Relaxed structures from a DFT study of the L12 Al3Sc(111) / 8.1 C atoms per nm² / L12 Al3Sc(111) junction

They can include metastable forms and reference structures, such as a clean host or a free molecule. Learned potentials proposed many of the starting structures, and made any amorphous part.

One of the parted halves (Al36CSc12), relaxed in r2SCAN with the first 24 atoms held:
49
Lattice="10.0101 0 0 -5.005 8.669 0 0 0 35" pbc="T T F"
Al 1.668 0 6.5
Sc 6.673 0 6.5
Al -0.834 1.445 6.5
Al 4.171 1.445 6.5
Sc 1.668 2.89 6.5
Al 6.673 2.89 6.5
Al -0.834 4.335 6.5
Al 4.171 4.335 6.5
Sc -3.337 5.779 6.5
Al 1.668 5.779 6.5
Al -0.834 7.224 6.5
Al 4.171 7.224 6.5
Sc 3.337 0 8.859
Al 8.342 0 8.859
Al 0.834 1.445 8.859
Al 5.839 1.445 8.859
Sc -1.668 2.89 8.859
Al 3.337 2.89 8.859
Al 0.834 4.335 8.859
Al 5.839 4.335 8.859
Al -1.668 5.779 8.859
Sc 3.337 5.779 8.859
Al -4.171 7.224 8.859
Al 0.834 7.224 8.859
Sc 0 0.002 11.195
Al 2.496 1.425 11.246
Al 7.528 1.45 11.243
Al -2.482 4.33 11.244
Al 2.496 4.355 11.246
Sc 0 5.778 11.195
Al 4.993 5.797 11.244
Al -0.012 8.652 11.243
Al -0.038 2.89 11.271
Al 2.524 7.191 11.273
Al -2.481 7.258 11.273
Sc 5.005 2.89 11.365
Sc 6.662 0.023 13.565
Al 4.031 1.201 13.623
Sc 1.692 2.89 13.565
Al 6.954 2.891 13.619
Al 4.032 4.579 13.621
Sc 6.663 5.759 13.564
Al -0.791 1.441 13.738
Al -0.79 4.341 13.739
Al 1.644 5.814 13.732
Al -0.849 7.187 13.733
Al 4.156 7.264 13.735
Al -3.362 8.637 13.732
C 5.004 2.889 13.837

One of the parted halves (Al36C5Sc12), relaxed in r2SCAN with the first 24 atoms held:
53
Lattice="10.0101 0 0 -5.005 8.669 0 0 0 35" pbc="T T F"
Al 1.668 0 6.5
Sc 6.673 0 6.5
Al -0.834 1.445 6.5
Al 4.171 1.445 6.5
Sc 1.668 2.89 6.5
Al 6.673 2.89 6.5
Al -0.834 4.335 6.5
Al 4.171 4.335 6.5
Sc -3.337 5.779 6.5
Al 1.668 5.779 6.5
Al -0.834 7.224 6.5
Al 4.171 7.224 6.5
Sc 3.337 0 8.859
Al 8.342 0 8.859
Al 0.834 1.445 8.859
Al 5.839 1.445 8.859
Sc -1.668 2.89 8.859
Al 3.337 2.89 8.859
Al 0.834 4.335 8.859
Al 5.839 4.335 8.859
Al -1.668 5.779 8.859
Sc 3.337 5.779 8.859
Al -4.171 7.224 8.859
Al 0.834 7.224 8.859
Al 7.55 1.522 11.214
Sc 4.997 2.856 11.182
Al 2.546 4.337 11.181
Al 5.055 5.728 11.226
Al 2.483 7.229 11.178
Al -2.525 7.281 11.213
Al 5.072 0.027 11.252
Al 2.519 1.433 11.262
Al 0.007 2.879 11.267
Al 7.469 4.313 11.259
Sc -0.068 5.76 11.27
Sc 4.957 8.628 11.482
C 0.952 7.28 12.513
Al 3.831 6.534 13.489
Sc 7.029 0.129 13.618
Al 6.74 2.919 13.638
Sc 1.829 3.072 13.578
Al -0.798 7.609 13.563
Al 1.903 0.282 13.739
Al -0.983 4.124 13.683
Sc -3.178 5.98 13.699
Al 4.303 1.497 13.755
Al 4.448 4.096 13.811
Al -0.611 1.665 13.896
C 2.741 5.008 14.047
Al 1.025 5.859 13.984
C 5.373 7.68 14.13
C 4.162 8.357 14.136
C -0.923 5.884 14.375

One of the parted halves (Al54C2Sc18), relaxed in r2SCAN with the first 24 atoms held:
74
Lattice="10.0101 0 0 -5.005 8.669 0 0 0 35" pbc="T T F"
Al 1.667 0 25.725
Sc 6.672 0 25.725
Al -0.835 1.445 25.725
Al 4.17 1.445 25.725
Sc 1.667 2.89 25.725
Al 6.672 2.89 25.725
Al -0.835 4.335 25.725
Al 4.17 4.335 25.725
Sc -3.338 5.779 25.725
Al 1.667 5.779 25.725
Al -0.835 7.224 25.725
Al 4.17 7.224 25.725
Sc 3.336 0 28.084
Al 8.341 0 28.084
Al 0.833 1.445 28.084
Al 5.838 1.445 28.084
Sc -1.669 2.89 28.084
Al 3.336 2.89 28.084
Al 0.833 4.335 28.084
Al 5.838 4.335 28.084
Al -1.669 5.779 28.084
Sc 3.336 5.779 28.084
Al -4.172 7.224 28.084
Al 0.833 7.224 28.084
C 1.603 2.814 16.015
Al 8.241 0.052 16.092
Al 5.856 1.46 16.147
Al 0.696 4.547 16.143
Sc 3.35 5.741 16.096
Al -4.092 7.128 16.061
Al 3.565 2.86 16.236
Al 5.885 4.305 16.159
Al -1.687 5.788 16.179
Al 0.819 7.269 16.158
Al 0.686 1.108 16.28
Sc 3.344 0.003 16.406
Sc -1.635 2.883 16.414
C 2.542 7.272 17.331
Sc 1.65 2.892 18.475
Al 1.684 5.828 18.549
Al 4.192 1.546 18.636
Al 6.553 2.927 18.619
Al 4.184 4.325 18.598
Al -0.775 4.444 18.599
Al -0.797 7.134 18.635
Al 4.168 7.252 18.559
Al -3.465 8.633 18.607
Sc 6.64 0.062 18.695
Al -0.791 1.378 18.659
Sc -3.335 5.78 18.682
Al 0.837 1.457 20.955
Al 5.822 1.461 21.006
Al 3.314 2.893 20.951
Sc 8.333 2.9 20.978
Al 0.849 4.332 20.952
Al 5.835 4.342 20.987
Al -1.66 5.777 20.985
Sc 3.345 5.779 21.034
Al 0.842 7.222 20.976
Al 5.837 7.213 20.999
Sc -1.676 8.656 20.978
Al 3.335 8.666 20.987
Al 2.496 1.452 23.347
Al 0.006 2.892 23.348
Sc 4.997 2.899 23.326
Sc 0.006 5.78 23.317
Sc 5.003 8.668 23.321
Al 5 0.002 23.361
Al 7.506 1.45 23.362
Al -2.502 4.334 23.359
Al 2.494 4.323 23.359
Al 5.005 5.779 23.374
Al -2.502 7.225 23.36
Al 2.498 7.233 23.371

One of the parted halves (Al54C7Sc18), relaxed in r2SCAN with the first 24 atoms held:
79
Lattice="10.0101 0 0 -5.005 8.669 0 0 0 35" pbc="T T F"
Al 1.667 0 25.725
Sc 6.672 0 25.725
Al -0.835 1.445 25.725
Al 4.17 1.445 25.725
Sc 1.667 2.89 25.725
Al 6.672 2.89 25.725
Al -0.835 4.335 25.725
Al 4.17 4.335 25.725
Sc -3.338 5.779 25.725
Al 1.667 5.779 25.725
Al -0.835 7.224 25.725
Al 4.17 7.224 25.725
Sc 3.336 0 28.084
Al 8.341 0 28.084
Al 0.833 1.445 28.084
Al 5.838 1.445 28.084
Sc -1.669 2.89 28.084
Al 3.336 2.89 28.084
Al 0.833 4.335 28.084
Al 5.838 4.335 28.084
Al -1.669 5.779 28.084
Sc 3.336 5.779 28.084
Al -4.172 7.224 28.084
Al 0.833 7.224 28.084
Sc 3.31 0.042 15.893
Sc 8.316 2.847 15.894
Sc 3.384 5.779 15.895
Al 8.399 0.041 16.126
Al 0.84 1.371 16.129
Al 5.844 1.518 16.127
Al 3.394 2.849 16.125
Al 5.772 4.306 16.127
Al 5.772 7.253 16.125
Al 0.806 4.387 16.287
Al -1.611 5.78 16.286
Al 0.805 7.172 16.286
C 5.001 0.102 17.228
C -0.004 2.788 17.228
C 2.593 4.286 17.233
C 7.419 4.281 17.229
C -2.592 7.278 17.23
C 2.592 7.273 17.232
C -0.001 5.779 17.596
Al -0.904 4.216 18.418
Al 1.804 5.78 18.421
Al -0.903 7.343 18.419
Al -0.783 1.441 18.534
Al 4.222 1.449 18.534
Al 6.643 2.933 18.534
Al 4.149 4.286 18.537
Al 4.148 7.274 18.536
Al -3.367 8.626 18.534
Sc 6.724 0.091 18.642
Sc 1.72 2.8 18.643
Sc 6.57 5.78 18.643
Al 8.34 0.002 20.998
Al 0.835 1.445 21
Al 5.84 1.445 21
Sc -1.668 2.893 20.967
Al 3.336 2.889 20.999
Al 0.835 4.33 20.97
Al 5.838 4.337 20.999
Al -1.675 5.78 20.972
Sc 3.332 5.78 20.968
Al 0.836 7.23 20.97
Al 5.838 7.223 20.999
Sc -1.668 8.667 20.967
Sc -0.001 0 23.334
Sc 5.005 2.89 23.334
Sc 0 5.78 23.324
Al 2.505 1.438 23.366
Al 7.51 1.452 23.365
Al 0.008 2.892 23.351
Al -2.506 4.345 23.351
Al 2.493 4.326 23.35
Al 4.996 5.78 23.367
Al -2.506 7.214 23.351
Al 2.494 7.233 23.35
Al 0.008 8.667 23.351

One of the parted halves (Al36CSc12), relaxed in r2SCAN with the first 24 atoms held:
49
Lattice="10.0101 0 0 -5.005 8.669 0 0 0 35" pbc="T T F"
Al 1.668 0 6.5
Sc 6.673 0 6.5
Al -0.834 1.445 6.5
Al 4.171 1.445 6.5
Sc 1.668 2.89 6.5
Al 6.673 2.89 6.5
Al -0.834 4.335 6.5
Al 4.171 4.335 6.5
Sc -3.337 5.779 6.5
Al 1.668 5.779 6.5
Al -0.834 7.224 6.5
Al 4.171 7.224 6.5
Sc 3.337 0 8.859
Al 8.342 0 8.859
Al 0.834 1.445 8.859
Al 5.839 1.445 8.859
Sc -1.668 2.89 8.859
Al 3.337 2.89 8.859
Al 0.834 4.335 8.859
Al 5.839 4.335 8.859
Al -1.668 5.779 8.859
Sc 3.337 5.779 8.859
Al -4.171 7.224 8.859
Al 0.834 7.224 8.859
Al 4.994 0.017 11.244
Al -0.011 2.873 11.244
Sc 5.005 2.891 11.195
Al 2.523 4.339 11.243
Al 7.501 4.314 11.247
Al -2.509 7.244 11.246
Al 2.523 7.219 11.243
Sc -5.005 8.668 11.195
Al 2.525 1.411 11.273
Al 7.53 1.479 11.273
Al 4.967 5.78 11.271
Sc 0.001 5.779 11.364
Sc 1.658 2.912 13.564
Al -0.972 4.09 13.623
Sc -3.311 5.779 13.566
Al 1.952 5.78 13.619
Al -0.971 7.467 13.62
Sc 1.658 8.649 13.564
Al 1.645 0.034 13.731
Al 9.163 1.407 13.734
Al 4.157 1.484 13.735
Al 6.649 2.857 13.731
Al 4.216 4.329 13.739
Al 4.217 7.231 13.741
C 0.001 5.778 13.837

One of the parted halves (Al54C6Sc18), relaxed in r2SCAN with the first 24 atoms held:
78
Lattice="10.0101 0 0 -5.005 8.669 0 0 0 35" pbc="T T F"
Al 1.667 0 25.725
Sc 6.672 0 25.725
Al -0.835 1.445 25.725
Al 4.17 1.445 25.725
Sc 1.667 2.89 25.725
Al 6.672 2.89 25.725
Al -0.835 4.335 25.725
Al 4.17 4.335 25.725
Sc -3.338 5.779 25.725
Al 1.667 5.779 25.725
Al -0.835 7.224 25.725
Al 4.17 7.224 25.725
Sc 3.336 0 28.084
Al 8.341 0 28.084
Al 0.833 1.445 28.084
Al 5.838 1.445 28.084
Sc -1.669 2.89 28.084
Al 3.336 2.89 28.084
Al 0.833 4.335 28.084
Al 5.838 4.335 28.084
Al -1.669 5.779 28.084
Sc 3.336 5.779 28.084
Al -4.172 7.224 28.084
Al 0.833 7.224 28.084
Sc 3.277 0.057 15.901
Sc 8.31 2.839 15.884
Sc 3.378 5.768 15.946
Al 0.826 1.385 16.123
Al 5.839 1.509 16.112
Al 3.358 2.896 16.133
Al 5.752 4.323 16.112
Al 3.325 8.594 16.138
Al 0.814 7.158 16.162
Al 5.693 7.252 16.171
Al 0.834 4.395 16.304
Al -1.609 5.803 16.264
C 5.041 0.062 17.191
C -0.02 2.785 17.228
C 7.424 4.28 17.198
C -2.622 7.279 17.215
C 2.574 4.325 17.327
C 0.018 5.812 17.578
Al -0.892 4.218 18.405
Al -0.905 7.352 18.393
Al 4.243 1.44 18.496
Al 9.198 1.395 18.502
Al 6.651 2.914 18.517
Al 4.167 4.263 18.541
Al 1.729 5.696 18.568
Sc 6.577 5.766 18.637
Al 4.118 7.294 18.56
Al -3.358 8.62 18.551
Sc 6.704 0.064 18.685
Sc 1.717 2.768 18.656
Al 8.343 0.013 21.005
Al 0.837 1.44 21.014
Al 5.839 1.451 20.989
Sc -1.668 2.895 20.959
Al 3.336 2.884 21.01
Al 0.837 4.321 20.968
Al 5.838 4.34 20.997
Al -1.682 5.783 20.967
Sc 3.321 5.798 20.977
Al 0.828 7.235 20.993
Al 5.834 7.231 20.977
Sc -1.656 8.667 20.967
Sc 5.007 2.889 23.33
Al 2.493 4.326 23.349
Sc -0.004 5.778 23.325
Sc -5.004 8.668 23.337
Al 2.504 1.434 23.368
Al 7.51 1.452 23.362
Al 0.002 2.889 23.354
Al -2.505 4.342 23.351
Al 4.998 5.781 23.363
Al -2.507 7.215 23.351
Al 2.496 7.228 23.354
Al 0.005 8.668 23.354

One of the parted halves (Al36C2Sc12), relaxed in r2SCAN with the first 24 atoms held:
50
Lattice="10.0101 0 0 -5.005 8.669 0 0 0 35" pbc="T T F"
Al 1.668 0 6.5
Sc 6.673 0 6.5
Al -0.834 1.445 6.5
Al 4.171 1.445 6.5
Sc 1.668 2.89 6.5
Al 6.673 2.89 6.5
Al -0.834 4.335 6.5
Al 4.171 4.335 6.5
Sc -3.337 5.779 6.5
Al 1.668 5.779 6.5
Al -0.834 7.224 6.5
Al 4.171 7.224 6.5
Sc 3.337 0 8.859
Al 8.342 0 8.859
Al 0.834 1.445 8.859
Al 5.839 1.445 8.859
Sc -1.668 2.89 8.859
Al 3.337 2.89 8.859
Al 0.834 4.335 8.859
Al 5.839 4.335 8.859
Al -1.668 5.779 8.859
Sc 3.337 5.779 8.859
Al -4.171 7.224 8.859
Al 0.834 7.224 8.859
Sc 0.046 0.003 11.184
Al 0.01 2.921 11.203
Sc 4.993 2.874 11.207
Al 7.488 4.314 11.249
Al 4.977 5.744 11.241
Al -2.496 7.232 11.241
Al 4.955 0.01 11.258
Al 2.523 1.422 11.27
Al 7.496 1.477 11.296
Al 2.528 4.356 11.27
Al 2.514 7.239 11.297
Sc 0.004 5.794 11.388
C 8.323 0.061 12.485
Sc 1.595 2.915 13.553
Al -1.068 4.081 13.555
Sc 6.623 5.791 13.561
Al -1.039 7.413 13.641
Al 4.057 1.461 13.737
Al 4.155 4.302 13.717
Al 1.912 5.758 13.725
Al 4.154 7.249 13.707
Sc 1.553 8.641 13.686
Al 1.615 0.037 13.771
Al 9.161 1.395 13.789
Al 6.547 2.892 13.827
C -0.043 5.724 13.864

One of the parted halves (Al54C5Sc18), relaxed in r2SCAN with the first 24 atoms held:
77
Lattice="10.0101 0 0 -5.005 8.669 0 0 0 35" pbc="T T F"
Al 1.667 0 25.725
Sc 6.672 0 25.725
Al -0.835 1.445 25.725
Al 4.17 1.445 25.725
Sc 1.667 2.89 25.725
Al 6.672 2.89 25.725
Al -0.835 4.335 25.725
Al 4.17 4.335 25.725
Sc -3.338 5.779 25.725
Al 1.667 5.779 25.725
Al -0.835 7.224 25.725
Al 4.17 7.224 25.725
Sc 3.336 0 28.084
Al 8.341 0 28.084
Al 0.833 1.445 28.084
Al 5.838 1.445 28.084
Sc -1.669 2.89 28.084
Al 3.336 2.89 28.084
Al 0.833 4.335 28.084
Al 5.838 4.335 28.084
Al -1.669 5.779 28.084
Sc 3.336 5.779 28.084
Al -4.172 7.224 28.084
Al 0.833 7.224 28.084
Sc 3.325 0.037 15.911
Sc 8.327 2.876 15.895
Al 0.886 7.234 16.026
Al 0.832 1.414 16.124
Al 5.86 1.47 16.091
Al 3.337 2.918 16.139
Al 5.747 4.343 16.15
Al -1.719 5.785 16.104
Sc 3.357 5.836 16.085
Al 3.394 8.665 16.128
Al 0.853 4.383 16.176
Al 5.757 7.246 16.181
C 5.048 0.009 17.214
C 7.444 4.294 17.239
C -0.015 2.846 17.252
C -2.54 7.26 17.251
C 2.523 4.356 17.371
Al -0.835 7.254 18.414
Al -0.822 1.429 18.515
Al 4.247 1.43 18.494
Al 6.661 2.893 18.518
Al -0.891 4.261 18.454
Al 1.614 5.761 18.533
Al -3.322 8.632 18.55
Al 4.157 4.28 18.563
Al 4.184 7.327 18.583
Sc 1.686 2.825 18.672
Sc 6.616 5.771 18.656
Sc 1.711 8.664 18.654
Sc 3.349 0.01 20.975
Al 8.34 0.007 20.998
Al 0.832 1.446 21.009
Al 5.841 1.436 20.974
Al 3.338 2.897 21.004
Sc 8.33 2.883 20.983
Al 0.824 4.334 20.971
Al 5.839 4.333 20.997
Al -1.673 5.78 20.962
Sc 3.335 5.801 20.979
Al -4.166 7.243 20.977
Al 0.828 7.232 20.98
Sc 0 0.001 23.332
Sc 5.009 2.885 23.326
Sc -0.005 5.78 23.312
Al 5.008 0 23.356
Al 2.503 1.44 23.369
Al 7.507 1.445 23.362
Al 0.002 2.889 23.358
Al -2.506 4.339 23.357
Al 2.496 4.329 23.35
Al 5.002 5.782 23.361
Al -2.506 7.221 23.355
Al 2.498 7.225 23.354
